Relaxed surfaces of MnAl2B (Cmcm)

Miller indices refer to the conventional cell with roughly a = 2.9 Å, b = 23.1 Å, c = 2.9 Å. A slab's termination, or an adsorbate's site, needn't be the most stable one. Unless it was free, the lattice is the bulk crystal's, which may come from another functional.

A (010) slab (8 Al, 4 B and 4 Mn atoms), relaxed in r2SCAN:
16
Lattice="2.8319 0 0 0 5.5932 0 0 0 24.0823" pbc="T T F"
Al 2.124 2.788 7.129
Al 2.124 5.585 7.129
Al 0.708 1.389 9.187
Al 0.708 4.186 9.187
Mn 2.124 2.788 10.86
Mn 2.124 5.584 10.86
B 0.708 1.389 11.55
B 0.708 4.186 11.55
B 2.124 1.389 12.532
B 2.124 4.186 12.532
Mn 0.708 2.787 13.222
Mn 0.708 5.584 13.222
Al 2.124 1.389 14.895
Al 2.124 4.185 14.895
Al 0.708 2.787 16.953
Al 0.708 5.583 16.953
